Relaxed surfaces of SnMgO3 (Ibca)

Miller indices refer to the conventional cell with roughly a = 9.8 Å, b = 9.8 Å, c = 9.8 Å. A slab's termination, or an adsorbate's site, needn't be the most stable one. Unless it was free, the lattice is the bulk crystal's, which may come from another functional.

A (111) slab (24 Mg, 72 O and 24 Sn atoms), relaxed in r2SCAN:
120
Lattice="13.7279 0 0 6.8271 11.9399 0 0 0 21.988" pbc="T T F"
O 13.885 1.933 7.081
O 18.948 11.18 7.087
O 8.53 11.043 7.167
O 10.496 2.181 7.412
O 6.685 8.069 7.504
O 3.57 1.789 7.636
O 6.731 2.038 7.642
O 11.866 4.834 7.632
O 8.663 4.911 7.559
O 5.375 5.24 7.588
O 17.437 8.002 7.705
O 11.923 11.223 7.689
Sn 0.083 0.124 7.922
Mg 8.645 2.753 7.974
Mg 12.343 2.841 7.961
Mg 5.016 3.082 7.955
Sn 7.119 6.234 8.002
Sn 10.684 0.3 8.074
Mg 1.767 2.655 8.055
O 15.182 6.751 8.129
Mg 8.275 9.23 8.117
Mg 18.918 9.309 8.138
Sn 3.576 6.133 8.196
Sn 6.813 0.149 8.282
Sn 10.315 5.95 8.276
Sn 10.055 11.889 8.284
O 11.938 7.333 8.391
Mg 15.796 8.882 8.443
Sn 13.445 5.859 8.45
Mg 12.046 9.37 8.481
O 3.145 4.197 8.643
O 14.127 10.046 8.574
O 8.76 0.697 8.716
O 8.897 7.309 8.683
O 14.053 3.941 8.938
O 17.198 10.397 8.948
O 10.037 9.819 8.985
O 12.252 1.014 9.138
O 1.56 0.917 9.186
O 6.827 10.246 9.167
O 5.364 3.167 9.963
O 8.563 3.226 9.994
O 6.89 5.891 9.989
O 3.735 6.294 10.228
O 6.588 0.155 10.315
O 10.426 5.703 10.287
O 3.798 0.057 10.418
O 13.48 6.121 10.467
O 15.585 8.723 10.471
O 12.267 9.27 10.487
O 11.915 3.395 10.579
O 18.718 8.793 10.562
Sn 3.731 4.236 10.713
Mg 8.413 1.199 10.774
Mg 8.668 6.828 10.826
Sn 14.068 10.137 10.831
Mg 11.833 7.264 10.905
Mg 12.109 1.384 11.034
Sn 6.919 4.074 10.994
Sn 13.783 4.074 10.994
Mg 15.458 6.763 10.954
Sn 10.333 10.044 10.994
Sn 17.197 10.044 10.994
Mg 2.005 0.884 11.083
Mg 5.17 1.32 11.162
Mg 5.426 6.949 11.214
Sn 6.597 9.951 11.157
Sn 10.108 3.912 11.275
O 15.651 4.753 11.409
O 15.676 11.294 11.426
O 14.086 2.027 11.521
O 8.399 10.818 11.5
O 18.809 11.364 11.517
O 10.04 8.091 11.57
O 3.413 2.445 11.701
O 7.251 7.993 11.673
O 10.104 1.854 11.76
O 6.948 2.256 11.999
O 5.276 4.922 11.993
O 8.474 4.98 12.025
O 12.278 7.23 12.802
O 13.838 9.842 12.821
O 15.314 7.134 12.85
O 17.196 9.69 13.04
O 10.629 10.269 13.003
O 13.513 4.207 13.05
O 4.941 0.839 13.305
O 10.694 3.951 13.345
O 5.079 7.451 13.272
O 6.539 10.041 13.414
Sn 14.122 2.289 13.538
Mg 8.619 10.718 13.507
Mg 18.597 11.206 13.545
O 1.901 0.815 13.597
Sn 3.523 2.197 13.712
Sn 7.025 7.999 13.706
Sn 10.61 8.199 13.704
Sn 10.263 2.014 13.792
Mg 15.475 10.778 13.85
O 12.384 1.397 13.859
Mg 12.071 5.493 13.933
Sn 16.883 7.848 13.914
Mg 12.391 10.858 13.871
Sn 6.72 1.913 13.986
Mg 8.823 5.066 14.033
Mg 15.223 5.306 14.027
Mg 5.194 5.394 14.014
Sn 13.755 8.023 14.066
O 10.13 0.145 14.283
O 7.108 6.11 14.346
O 8.743 8.865 14.299
O 8.463 2.908 14.4
O 5.175 3.237 14.429
O 1.973 3.313 14.356
O 10.268 6.358 14.352
O 7.154 0.078 14.484
O 17.07 5.966 14.576
O 12.135 9.044 14.821
O 13.681 6.214 14.907
O 15.446 8.908 14.901

A (111) slab with H added as an adsorbate (1 H, 24 Mg, 72 O and 24 Sn atoms), relaxed in r2SCAN with the first 68 atoms held:
121
Lattice="13.7279 0 0 6.8271 11.9399 0 0 0 21.988" pbc="T T F"
O 13.885 1.933 5.831
O 18.948 11.18 5.837
O 8.53 11.043 5.917
O 10.496 2.181 6.162
O 8.663 4.911 6.309
O 5.375 5.24 6.338
O 6.685 8.069 6.254
O 3.57 1.789 6.386
O 6.731 2.038 6.392
O 11.866 4.834 6.382
O 11.923 11.223 6.439
O 17.437 8.002 6.455
Sn 0.083 0.124 6.672
Mg 8.645 2.753 6.724
Mg 12.343 2.841 6.711
Mg 5.016 3.082 6.705
Sn 10.684 0.3 6.824
Mg 1.767 2.655 6.805
Sn 7.119 6.234 6.752
Sn 3.576 6.133 6.946
O 15.182 6.751 6.879
Mg 8.275 9.23 6.867
Mg 18.918 9.309 6.888
Sn 6.813 0.149 7.032
Sn 10.315 5.95 7.026
Sn 10.055 11.889 7.034
O 11.938 7.333 7.141
Sn 13.445 5.859 7.2
Mg 15.796 8.882 7.193
Mg 12.046 9.37 7.231
O 14.127 10.046 7.324
O 3.145 4.197 7.393
O 8.897 7.309 7.433
O 8.76 0.697 7.466
O 14.053 3.941 7.688
O 10.037 9.819 7.735
O 17.198 10.397 7.698
O 1.56 0.917 7.936
O 12.252 1.014 7.888
O 6.827 10.246 7.917
O 5.364 3.167 8.713
O 8.563 3.226 8.744
O 6.89 5.891 8.739
O 10.426 5.703 9.037
O 3.735 6.294 8.978
O 6.588 0.155 9.065
O 3.798 0.057 9.168
O 13.48 6.121 9.217
O 15.585 8.723 9.221
O 12.267 9.27 9.237
O 11.915 3.395 9.329
O 18.718 8.793 9.312
Mg 8.413 1.199 9.524
Sn 3.731 4.236 9.463
Mg 8.668 6.828 9.576
Sn 14.068 10.137 9.581
Sn 6.919 4.074 9.744
Sn 13.783 4.074 9.744
Mg 15.458 6.763 9.704
Mg 11.833 7.264 9.655
Sn 10.333 10.044 9.744
Sn 17.197 10.044 9.744
Mg 2.005 0.884 9.833
Mg 12.109 1.384 9.784
Mg 5.17 1.32 9.912
Sn 6.597 9.951 9.907
Sn 10.108 3.912 10.025
Mg 5.426 6.949 9.964
O 15.668 11.286 10.198
O 14.087 2.045 10.298
O 15.66 4.775 10.252
O 8.405 10.808 10.26
O 18.802 11.356 10.276
O 3.405 2.446 10.448
O 7.255 7.996 10.435
O 10.061 8.079 10.351
O 10.101 1.85 10.52
O 6.962 2.256 10.75
O 5.274 4.927 10.744
O 8.47 4.991 10.779
O 15.253 7.132 11.612
O 12.315 7.186 11.581
O 13.822 9.87 11.573
O 13.512 4.257 11.812
O 17.162 9.669 11.797
O 10.636 10.251 11.768
O 4.965 0.836 12.025
O 5.071 7.445 12.032
O 10.683 3.963 12.075
O 6.532 10.038 12.176
Sn 14.107 2.276 12.328
Mg 8.609 10.722 12.268
Mg 18.593 11.212 12.303
O 1.905 0.8 12.362
Sn 3.529 2.181 12.47
Mg 15.311 5.218 12.509
Sn 7.017 8.001 12.465
Sn 10.589 8.199 12.464
O 12.345 1.394 12.592
Sn 10.26 2.003 12.559
Mg 11.996 5.433 12.595
Mg 15.477 10.812 12.598
Mg 12.371 10.899 12.633
Sn 6.731 1.919 12.739
Sn 16.881 7.837 12.663
Sn 13.755 8.116 12.708
Mg 8.814 5.056 12.781
Mg 5.203 5.368 12.754
O 10.122 0.118 13.051
O 1.969 3.316 13.101
O 7.107 6.114 13.113
O 10.282 6.358 13.129
O 8.739 8.866 13.072
O 8.474 2.913 13.171
O 5.191 3.238 13.18
O 7.149 0.074 13.257
O 17.04 5.942 13.274
O 12.152 9.017 13.578
O 13.691 6.193 13.714
O 15.41 8.86 13.669
H 13.781 6.288 14.667

A (111) slab with H added as an adsorbate (1 H, 24 Mg, 72 O and 24 Sn atoms), relaxed in r2SCAN with the first 68 atoms held:
121
Lattice="13.7279 0 0 6.8271 11.9399 0 0 0 21.988" pbc="T T F"
O 13.885 1.933 5.831
O 18.948 11.18 5.837
O 8.53 11.043 5.917
O 10.496 2.181 6.162
O 8.663 4.911 6.309
O 5.375 5.24 6.338
O 6.685 8.069 6.254
O 3.57 1.789 6.386
O 6.731 2.038 6.392
O 11.866 4.834 6.382
O 11.923 11.223 6.439
O 17.437 8.002 6.455
Sn 0.083 0.124 6.672
Mg 8.645 2.753 6.724
Mg 12.343 2.841 6.711
Mg 5.016 3.082 6.705
Sn 10.684 0.3 6.824
Mg 1.767 2.655 6.805
Sn 7.119 6.234 6.752
Sn 3.576 6.133 6.946
O 15.182 6.751 6.879
Mg 8.275 9.23 6.867
Mg 18.918 9.309 6.888
Sn 6.813 0.149 7.032
Sn 10.315 5.95 7.026
Sn 10.055 11.889 7.034
O 11.938 7.333 7.141
Sn 13.445 5.859 7.2
Mg 15.796 8.882 7.193
Mg 12.046 9.37 7.231
O 14.127 10.046 7.324
O 3.145 4.197 7.393
O 8.897 7.309 7.433
O 8.76 0.697 7.466
O 14.053 3.941 7.688
O 10.037 9.819 7.735
O 17.198 10.397 7.698
O 1.56 0.917 7.936
O 12.252 1.014 7.888
O 6.827 10.246 7.917
O 5.364 3.167 8.713
O 8.563 3.226 8.744
O 6.89 5.891 8.739
O 10.426 5.703 9.037
O 3.735 6.294 8.978
O 6.588 0.155 9.065
O 3.798 0.057 9.168
O 13.48 6.121 9.217
O 15.585 8.723 9.221
O 12.267 9.27 9.237
O 11.915 3.395 9.329
O 18.718 8.793 9.312
Mg 8.413 1.199 9.524
Sn 3.731 4.236 9.463
Mg 8.668 6.828 9.576
Sn 14.068 10.137 9.581
Sn 6.919 4.074 9.744
Sn 13.783 4.074 9.744
Mg 15.458 6.763 9.704
Mg 11.833 7.264 9.655
Sn 10.333 10.044 9.744
Sn 17.197 10.044 9.744
Mg 2.005 0.884 9.833
Mg 12.109 1.384 9.784
Mg 5.17 1.32 9.912
Sn 6.597 9.951 9.907
Sn 10.108 3.912 10.025
Mg 5.426 6.949 9.964
O 15.656 4.749 10.182
O 15.671 11.289 10.221
O 14.084 2.023 10.29
O 10.04 8.093 10.332
O 8.399 10.815 10.254
O 18.798 11.361 10.273
O 7.249 7.993 10.432
O 10.1 1.849 10.521
O 3.448 2.427 10.487
O 5.279 4.92 10.747
O 6.963 2.248 10.76
O 8.466 4.977 10.785
O 15.293 7.157 11.601
O 12.28 7.261 11.56
O 13.812 9.93 11.594
O 13.49 4.212 11.796
O 17.208 9.665 11.779
O 10.614 10.279 11.758
O 5.07 7.439 12.029
O 5.058 0.841 12.141
O 10.67 3.967 12.091
O 6.529 10.039 12.172
Sn 14.095 2.284 12.313
Mg 8.598 10.719 12.263
Mg 18.588 11.211 12.304
O 1.904 0.8 12.364
Mg 15.538 10.701 12.449
Sn 3.503 2.181 12.507
Sn 7.018 7.999 12.462
Sn 10.596 8.201 12.458
O 12.346 1.368 12.61
Sn 10.283 2.007 12.555
Mg 12.325 10.827 12.632
Sn 6.687 2.053 12.743
Mg 12.067 5.489 12.677
Sn 16.876 7.833 12.669
Mg 8.835 5.083 12.785
Mg 15.203 5.288 12.772
Mg 5.178 5.409 12.764
Sn 13.745 8.023 12.836
O 10.059 0.116 13.035
O 1.934 3.311 13.13
O 7.107 6.11 13.108
O 10.277 6.368 13.121
O 8.738 8.868 13.059
O 8.466 2.887 13.219
O 5.139 3.297 13.203
O 17.046 5.964 13.336
O 7.175 0.112 13.468
O 15.436 8.936 13.633
O 12.127 9.054 13.59
O 13.674 6.218 13.666
H 7.676 0.154 14.293

A (111) slab (24 Mg, 72 O and 24 Sn atoms), relaxed in HSE06+D4 with the first 68 atoms held:
120
Lattice="13.7279 0 0 6.8271 11.9399 0 0 0 21.988" pbc="T T F"
O 13.885 1.933 5.831
O 18.948 11.18 5.837
O 8.53 11.043 5.917
O 10.496 2.181 6.162
O 8.663 4.911 6.309
O 5.375 5.24 6.338
O 6.685 8.069 6.254
O 3.57 1.789 6.386
O 6.731 2.038 6.392
O 11.866 4.834 6.382
O 11.923 11.223 6.439
O 17.437 8.002 6.455
Sn 0.083 0.124 6.672
Mg 8.645 2.753 6.724
Mg 12.343 2.841 6.711
Mg 5.016 3.082 6.705
Sn 10.684 0.3 6.824
Mg 1.767 2.655 6.805
Sn 7.119 6.234 6.752
Sn 3.576 6.133 6.946
O 15.182 6.751 6.879
Mg 8.275 9.23 6.867
Mg 18.918 9.309 6.888
Sn 6.813 0.149 7.032
Sn 10.315 5.95 7.026
Sn 10.055 11.889 7.034
O 11.938 7.333 7.141
Sn 13.445 5.859 7.2
Mg 15.796 8.882 7.193
Mg 12.046 9.37 7.231
O 14.127 10.046 7.324
O 3.145 4.197 7.393
O 8.897 7.309 7.433
O 8.76 0.697 7.466
O 14.053 3.941 7.688
O 10.037 9.819 7.735
O 17.198 10.397 7.698
O 1.56 0.917 7.936
O 12.252 1.014 7.888
O 6.827 10.246 7.917
O 5.364 3.167 8.713
O 8.563 3.226 8.744
O 6.89 5.891 8.739
O 10.426 5.703 9.037
O 3.735 6.294 8.978
O 6.588 0.155 9.065
O 3.798 0.057 9.168
O 13.48 6.121 9.217
O 15.585 8.723 9.221
O 12.267 9.27 9.237
O 11.915 3.395 9.329
O 18.718 8.793 9.312
Mg 8.413 1.199 9.524
Sn 3.731 4.236 9.463
Mg 8.668 6.828 9.576
Sn 14.068 10.137 9.581
Sn 6.919 4.074 9.744
Sn 13.783 4.074 9.744
Mg 15.458 6.763 9.704
Mg 11.833 7.264 9.655
Sn 10.333 10.044 9.744
Sn 17.197 10.044 9.744
Mg 2.005 0.884 9.833
Mg 12.109 1.384 9.784
Mg 5.17 1.32 9.912
Sn 6.597 9.951 9.907
Sn 10.108 3.912 10.025
Mg 5.426 6.949 9.964
O 15.652 4.749 10.15
O 8.398 10.811 10.239
O 15.675 11.288 10.166
O 14.09 2.032 10.258
O 10.042 8.094 10.315
O 18.811 11.36 10.255
O 3.411 2.449 10.434
O 7.252 7.998 10.407
O 10.102 1.856 10.494
O 6.946 2.259 10.732
O 5.276 4.92 10.729
O 8.474 4.974 10.761
O 12.28 7.233 11.535
O 15.314 7.14 11.579
O 13.839 9.839 11.554
O 10.629 10.266 11.737
O 13.511 4.198 11.783
O 17.2 9.687 11.774
O 4.936 0.839 12.027
O 5.08 7.462 12.008
O 10.692 3.941 12.075
O 6.537 10.036 12.141
Mg 8.626 10.716 12.231
O 1.901 0.816 12.32
Sn 14.124 2.286 12.259
Mg 18.596 11.208 12.269
Sn 3.522 2.192 12.427
Sn 7.027 8.002 12.422
Sn 10.612 8.198 12.424
Sn 10.258 2.012 12.51
O 12.387 1.411 12.577
Sn 16.879 7.848 12.627
Mg 15.476 10.783 12.575
Mg 12.393 10.856 12.588
Sn 6.716 1.911 12.701
Mg 15.227 5.305 12.74
Mg 5.193 5.406 12.731
Mg 12.075 5.498 12.651
Mg 8.821 5.077 12.753
Sn 13.756 8.024 12.783
O 10.136 0.151 13.003
O 8.742 8.859 13.009
O 8.46 2.892 13.11
O 5.174 3.221 13.137
O 1.974 3.302 13.061
O 7.107 6.121 13.06
O 10.271 6.36 13.061
O 7.148 0.084 13.193
O 17.071 5.973 13.279
O 12.136 9.038 13.529
O 13.687 6.217 13.614
O 15.447 8.899 13.609

A (111) slab with H added as an adsorbate (1 H, 24 Mg, 72 O and 24 Sn atoms, net moment 1 μB), relaxed in HSE06+D4 with the first 68 atoms held:
121
Lattice="13.7279 0 0 6.8271 11.9399 0 0 0 21.988" pbc="T T F"
O 13.885 1.933 5.831
O 18.948 11.18 5.837
O 8.53 11.043 5.917
O 10.496 2.181 6.162
O 8.663 4.911 6.309
O 5.375 5.24 6.338
O 6.685 8.069 6.254
O 3.57 1.789 6.386
O 6.731 2.038 6.392
O 11.866 4.834 6.382
O 11.923 11.223 6.439
O 17.437 8.002 6.455
Sn 0.083 0.124 6.672
Mg 8.645 2.753 6.724
Mg 12.343 2.841 6.711
Mg 5.016 3.082 6.705
Sn 10.684 0.3 6.824
Mg 1.767 2.655 6.805
Sn 7.119 6.234 6.752
Sn 3.576 6.133 6.946
O 15.182 6.751 6.879
Mg 8.275 9.23 6.867
Mg 18.918 9.309 6.888
Sn 6.813 0.149 7.032
Sn 10.315 5.95 7.026
Sn 10.055 11.889 7.034
O 11.938 7.333 7.141
Sn 13.445 5.859 7.2
Mg 15.796 8.882 7.193
Mg 12.046 9.37 7.231
O 14.127 10.046 7.324
O 3.145 4.197 7.393
O 8.897 7.309 7.433
O 8.76 0.697 7.466
O 14.053 3.941 7.688
O 10.037 9.819 7.735
O 17.198 10.397 7.698
O 1.56 0.917 7.936
O 12.252 1.014 7.888
O 6.827 10.246 7.917
O 5.364 3.167 8.713
O 8.563 3.226 8.744
O 6.89 5.891 8.739
O 10.426 5.703 9.037
O 3.735 6.294 8.978
O 6.588 0.155 9.065
O 3.798 0.057 9.168
O 13.48 6.121 9.217
O 15.585 8.723 9.221
O 12.267 9.27 9.237
O 11.915 3.395 9.329
O 18.718 8.793 9.312
Mg 8.413 1.199 9.524
Sn 3.731 4.236 9.463
Mg 8.668 6.828 9.576
Sn 14.068 10.137 9.581
Sn 6.919 4.074 9.744
Sn 13.783 4.074 9.744
Mg 15.458 6.763 9.704
Mg 11.833 7.264 9.655
Sn 10.333 10.044 9.744
Sn 17.197 10.044 9.744
Mg 2.005 0.884 9.833
Mg 12.109 1.384 9.784
Mg 5.17 1.32 9.912
Sn 6.597 9.951 9.907
Sn 10.108 3.912 10.025
Mg 5.426 6.949 9.964
O 15.659 4.769 10.235
O 8.405 10.8 10.246
O 15.667 11.281 10.189
O 14.091 2.051 10.281
O 10.064 8.081 10.344
O 18.803 11.353 10.265
O 3.404 2.452 10.434
O 7.257 7.999 10.419
O 10.1 1.853 10.504
O 6.959 2.26 10.735
O 5.274 4.922 10.73
O 8.471 4.982 10.765
O 15.25 7.128 11.594
O 12.318 7.184 11.564
O 13.823 9.863 11.557
O 13.515 4.246 11.797
O 17.163 9.662 11.779
O 10.636 10.247 11.751
O 4.956 0.834 12.001
O 5.069 7.452 12.015
O 10.685 3.952 12.054
O 6.531 10.032 12.151
Mg 8.614 10.715 12.242
O 1.906 0.801 12.327
Sn 14.114 2.272 12.294
Mg 18.594 11.207 12.278
Sn 3.53 2.176 12.435
Sn 7.017 7.999 12.434
Sn 10.589 8.195 12.436
Sn 10.259 1.999 12.525
Mg 15.314 5.212 12.483
O 12.355 1.412 12.567
Mg 11.995 5.433 12.561
Sn 16.874 7.83 12.627
Mg 15.481 10.815 12.567
Mg 12.372 10.894 12.598
Sn 6.729 1.916 12.707
Mg 5.2 5.374 12.724
Sn 13.754 8.113 12.68
Mg 8.807 5.065 12.754
O 10.131 0.122 13.015
O 8.737 8.856 13.032
O 8.476 2.892 13.133
O 5.187 3.217 13.145
O 1.97 3.299 13.062
O 7.102 6.118 13.077
O 10.281 6.355 13.084
O 7.145 0.078 13.208
O 17.041 5.941 13.225
O 12.149 9.008 13.537
O 15.411 8.845 13.628
O 13.689 6.194 13.679
H 13.776 6.275 14.631
